Relaxed structures: P63/mmc MoS2(0001) on I4/mmm CaO2(001)

6 cells of MoS2(0001) on 5 of CaO2(001), with [11-20] along [100]; the film is strained by +3.1% and −0.8% in the plane and +0.0% along its normal. The learned potential PET-MAD placed the film on the substrate, for up to three pairs of terminations. DFT then relaxed up to 6 Å on each side of the interface, with the rest of the substrate held and the rest of the film rigid, and the same atoms of each slab alone.

The interface (30 Ca, 24 Mo, 60 O and 48 S atoms), relaxed in r2SCAN+rVV10:
162
Lattice="3.2731 0 0 0 16.3656 0 0 0 56" pbc="T T F"
O 3.271 3.264 6.75
O 3.271 6.537 6.75
O 3.271 9.81 6.75
O 3.271 13.084 6.75
O 3.271 16.357 6.75
Ca 1.634 1.629 7.572
Ca 1.634 4.902 7.572
Ca 1.634 8.175 7.572
Ca 1.634 11.449 7.572
Ca 1.634 14.722 7.572
O 0 3.267 8.259
O 0 6.54 8.259
O 0 9.813 8.259
O 0 13.086 8.259
O 0 16.36 8.259
O 1.622 1.641 10.112
O 1.622 4.914 10.112
O 1.622 8.188 10.112
O 1.622 11.461 10.112
O 1.622 14.734 10.112
Ca 3.264 0.001 10.874
Ca 3.264 3.274 10.874
Ca 3.264 6.547 10.874
Ca 3.264 9.82 10.874
Ca 3.264 13.093 10.874
O 1.637 1.637 11.609
O 1.637 4.91 11.609
O 1.637 8.183 11.609
O 1.637 11.456 11.609
O 1.637 14.729 11.609
O 0 0 13.423
O 0 3.273 13.423
O 0 6.546 13.423
O 0 9.819 13.423
O 0 13.092 13.423
Ca 1.637 1.637 14.175
Ca 1.637 4.91 14.175
Ca 1.637 8.183 14.175
Ca 1.637 11.456 14.175
Ca 1.637 14.729 14.175
O 0 0 14.926
O 0 3.273 14.926
O 0 6.546 14.926
O 0 9.819 14.926
O 0 13.092 14.926
O 1.637 1.637 16.74
O 1.637 4.91 16.74
O 1.637 8.183 16.74
O 1.637 11.456 16.74
O 1.637 14.729 16.74
Ca 0 0 17.491
Ca 0 3.273 17.491
Ca 0 6.546 17.491
Ca 0 9.819 17.491
Ca 0 13.092 17.491
O 1.637 1.637 18.243
O 1.637 4.91 18.243
O 1.637 8.183 18.243
O 1.637 11.456 18.243
O 1.637 14.729 18.243
O 0 0 20.057
O 0 3.273 20.057
O 0 6.546 20.057
O 0 9.819 20.057
O 0 13.092 20.057
Ca 1.636 1.612 20.809
Ca 1.629 4.885 20.809
Ca 1.631 8.157 20.809
Ca 1.635 11.428 20.81
Ca 1.628 14.702 20.808
O 3.268 3.221 21.548
O 3.26 6.494 21.548
O 3.265 9.765 21.548
O 3.264 13.039 21.548
O 3.264 16.312 21.547
O 1.568 1.645 23.378
O 1.664 4.922 23.382
O 1.637 8.172 23.386
O 1.586 11.425 23.38
O 1.7 14.712 23.38
Ca 3.262 3.271 24.075
Ca 3.266 6.54 24.088
Ca 3.269 9.802 24.088
Ca 3.27 13.075 24.072
Ca 3.272 16.356 24.065
O 1.696 1.609 24.879
O 1.592 4.882 24.885
O 1.627 8.167 24.891
O 1.678 11.45 24.883
O 1.565 14.716 24.881
S 2.422 6.708 27.639
S 0.77 9.469 27.646
S 2.419 1.254 27.722
S 0.771 3.965 27.677
S 2.419 12.211 27.692
S 0.774 14.922 27.729
Mo 2.412 4.891 29.204
Mo 0.78 7.623 29.177
Mo 2.411 10.354 29.201
Mo 0.779 2.163 29.255
Mo 0.779 13.081 29.251
Mo 2.413 15.805 29.277
S 2.417 6.735 30.726
S 0.775 9.442 30.733
S 2.416 1.28 30.808
S 0.775 4.018 30.763
S 2.416 12.159 30.778
S 0.776 14.897 30.815
S 0.777 2.135 33.882
S 2.414 4.863 33.882
S 0.777 7.591 33.882
S 2.414 10.318 33.882
S 0.777 13.046 33.882
S 2.414 15.774 33.882
Mo 2.413 1.236 35.429
Mo 0.777 3.964 35.429
Mo 2.413 6.691 35.429
Mo 0.777 9.419 35.429
Mo 2.413 12.147 35.429
Mo 0.777 14.874 35.429
S 0.776 2.135 36.976
S 2.412 4.863 36.976
S 0.776 7.59 36.976
S 2.412 10.318 36.976
S 0.776 13.046 36.976
S 2.412 15.773 36.976
S 2.41 1.23 40.084
S 0.773 3.958 40.084
S 2.41 6.685 40.084
S 0.773 9.413 40.084
S 2.41 12.14 40.084
S 0.773 14.868 40.084
Mo 0.774 2.129 41.63
Mo 2.41 4.857 41.63
Mo 0.774 7.585 41.63
Mo 2.41 10.312 41.63
Mo 0.774 13.04 41.63
Mo 2.41 15.767 41.63
S 2.411 1.23 43.176
S 0.774 3.958 43.176
S 2.411 6.685 43.176
S 0.774 9.413 43.176
S 2.411 12.14 43.176
S 0.774 14.868 43.176
S 0.775 2.146 46.224
S 2.412 4.874 46.224
S 0.775 7.602 46.224
S 2.412 10.329 46.224
S 0.775 13.057 46.224
S 2.412 15.784 46.224
Mo 2.412 1.248 47.771
Mo 0.775 3.975 47.771
Mo 2.412 6.703 47.771
Mo 0.775 9.43 47.771
Mo 2.412 12.158 47.771
Mo 0.775 14.886 47.771
S 0.775 2.146 49.317
S 2.412 4.874 49.317
S 0.775 7.601 49.317
S 2.412 10.329 49.317
S 0.775 13.056 49.317
S 2.412 15.784 49.317

The strained slab of P63/mmc MoS2(0001) alone (24 Mo and 48 S atoms), relaxed in r2SCAN+rVV10:
72
Lattice="3.2731 0 0 0 16.3656 0 0 0 35.84" pbc="T T F"
S 2.411 1.263 7.116
S 0.774 3.99 7.116
S 2.411 6.718 7.116
S 0.774 9.446 7.116
S 2.411 12.174 7.116
S 0.774 14.901 7.116
Mo 0.774 2.161 8.658
Mo 2.411 4.888 8.658
Mo 0.774 7.616 8.658
Mo 2.411 10.344 8.658
Mo 0.774 13.072 8.658
Mo 2.411 15.799 8.658
S 2.411 1.264 10.201
S 0.774 3.991 10.201
S 2.411 6.718 10.201
S 0.774 9.447 10.201
S 2.411 12.174 10.201
S 0.774 14.902 10.201
S 0.776 2.169 13.271
S 2.413 4.897 13.271
S 0.776 7.624 13.271
S 2.413 10.352 13.271
S 0.776 13.08 13.271
S 2.413 15.807 13.271
Mo 2.412 1.27 14.818
Mo 0.776 3.998 14.818
Mo 2.412 6.725 14.818
Mo 0.776 9.453 14.818
Mo 2.412 12.18 14.818
Mo 0.776 14.908 14.818
S 0.775 2.169 16.365
S 2.411 4.896 16.365
S 0.775 7.624 16.365
S 2.411 10.352 16.365
S 0.775 13.079 16.365
S 2.411 15.807 16.365
S 2.409 1.264 19.473
S 0.772 3.991 19.473
S 2.409 6.719 19.473
S 0.772 9.447 19.473
S 2.409 12.174 19.473
S 0.772 14.902 19.473
Mo 0.773 2.163 21.019
Mo 2.409 4.891 21.019
Mo 0.773 7.618 21.019
Mo 2.409 10.346 21.019
Mo 0.773 13.073 21.019
Mo 2.409 15.801 21.019
S 2.41 1.264 22.565
S 0.773 3.991 22.565
S 2.41 6.719 22.565
S 0.773 9.446 22.565
S 2.41 12.174 22.565
S 0.773 14.902 22.565
S 0.774 2.18 25.614
S 2.411 4.908 25.614
S 0.774 7.635 25.614
S 2.411 10.363 25.614
S 0.774 13.091 25.614
S 2.411 15.818 25.614
Mo 2.411 1.281 27.16
Mo 0.774 4.009 27.16
Mo 2.411 6.736 27.16
Mo 0.774 9.464 27.16
Mo 2.411 12.192 27.16
Mo 0.774 14.919 27.16
S 0.774 2.18 28.706
S 2.411 4.907 28.706
S 0.774 7.635 28.706
S 2.411 10.363 28.706
S 0.774 13.09 28.706
S 2.411 15.818 28.706
